Relaxed structures: LaNi2BiAs

Films of LaNi2BiAs with (100) faces were cut to different thicknesses. Each has the bulk's composition, and bare surfaces. Indices refer to the conventional cell of the ordered crystal (P4/nmm). The in-plane lattice was held at the bulk's, and all atoms relaxed.

LaNi2BiAs (P4/nmm), relaxed in PBEsol:
{"group": "P4/nmm", "origin": 2, "cell": {"a": 4.415, "c": 9.734}, "sites": [["As", "2b", 0.25, 0.75, 0.5], ["Bi", "2c", 0.25, 0.25, 0.1367], ["La", "2c", 0.25, 0.25, 0.735], ["Ni", "2a", 0.25, 0.75, 0], ["Ni", "2c", 0.25, 0.25, 0.4053]]}

The (100) surface of LaNi2BiAs (P4/nmm), 4.4 Å film, relaxed in r2SCAN:
10
Lattice="4.4657 0 0 0 9.8044 0 0 0 15.2075" pbc="T T F"
Bi 2.233 8.43 6.126
As 0 4.878 6.254
Ni 2.233 5.759 6.686
La 2.233 2.716 6.798
Ni 0 9.517 7.08
Ni 2.233 0.287 8.128
La 0 7.088 8.409
Ni 0 4.045 8.521
As 2.233 4.926 8.954
Bi 0 1.375 9.082

The (100) surface of LaNi2BiAs (P4/nmm), 4.4 Å film, relaxed in PBEsol:
10
Lattice="4.415 0 0 0 9.7338 0 0 0 15.2075" pbc="T T F"
Bi 2.208 8.352 6.127
As 0 4.841 6.261
Ni 2.208 5.72 6.686
La 2.208 2.692 6.811
Ni 0 9.456 7.075
Ni 2.208 0.278 8.133
La 0 7.042 8.396
Ni 0 4.014 8.522
As 2.208 4.893 8.947
Bi 0 1.382 9.08

The (100) surface of LaNi2BiAs (P4/nmm), 6.6 Å film, relaxed in r2SCAN:
15
Lattice="4.4657 0 0 0 9.8044 0 0 0 17.415" pbc="T T F"
As 0 4.858 6.292
Bi 2.233 8.469 6.259
La 2.233 2.746 6.568
Ni 2.233 5.786 6.605
Ni 0 9.551 6.947
Bi 0 1.514 8.707
Ni 0 4.166 8.707
As 2.233 4.941 8.707
La 0 7.238 8.707
Ni 2.233 9.748 8.707
Ni 0 9.551 10.468
La 2.233 2.746 10.847
Ni 2.233 5.786 10.81
As 0 4.858 11.123
Bi 2.233 8.469 11.156

The (100) surface of LaNi2BiAs (P4/nmm), 6.6 Å film, relaxed in PBEsol:
15
Lattice="4.415 0 0 0 9.7338 0 0 0 17.415" pbc="T T F"
As 0 4.834 6.333
Bi 2.208 8.393 6.275
La 2.208 2.719 6.6
Ni 2.208 5.761 6.612
Ni 0 9.491 6.949
Bi 0 1.507 8.707
Ni 0 4.111 8.707
As 2.208 4.907 8.707
La 0 7.184 8.707
Ni 2.208 9.671 8.707
Ni 0 9.491 10.466
La 2.208 2.719 10.815
Ni 2.208 5.761 10.803
As 0 4.834 11.082
Bi 2.208 8.393 11.14

The (100) surface of LaNi2BiAs (P4/nmm), 8.8 Å film, relaxed in r2SCAN:
20
Lattice="4.4657 0 0 0 9.8044 0 0 0 19.6224" pbc="T T F"
Bi 2.233 8.375 6.062
As 0 4.735 6.324
La 2.233 2.593 6.717
Ni 2.233 5.685 6.658
Ni 0 9.514 6.891
Ni 2.233 0.038 8.232
La 0 7.153 8.452
Ni 0 3.953 8.647
As 2.233 4.837 8.809
Bi 0 1.264 8.967
Bi 2.233 8.541 10.655
As 0 4.968 10.813
Ni 2.233 5.851 10.975
La 2.233 2.652 11.17
Ni 0 9.767 11.39
Ni 2.233 0.29 12.731
La 0 7.211 12.906
Ni 0 4.119 12.965
As 2.233 5.069 13.299
Bi 0 1.43 13.56

The (100) surface of LaNi2BiAs (P4/nmm), 8.8 Å film, relaxed in PBEsol:
20
Lattice="4.415 0 0 0 9.7338 0 0 0 19.6224" pbc="T T F"
Bi 2.208 8.287 6.082
As 0 4.706 6.37
Ni 2.208 5.651 6.681
La 2.208 2.565 6.761
Ni 0 9.454 6.897
Ni 2.208 0.021 8.237
La 0 7.099 8.478
Ni 0 3.887 8.659
As 2.208 4.799 8.829
Bi 0 1.242 8.992
Bi 2.208 8.492 10.63
As 0 4.935 10.793
Ni 2.208 5.846 10.963
La 2.208 2.635 11.145
Ni 0 9.713 11.386
Ni 2.208 0.28 12.725
Ni 0 4.083 12.941
La 0 7.169 12.861
As 2.208 5.027 13.252
Bi 0 1.446 13.54
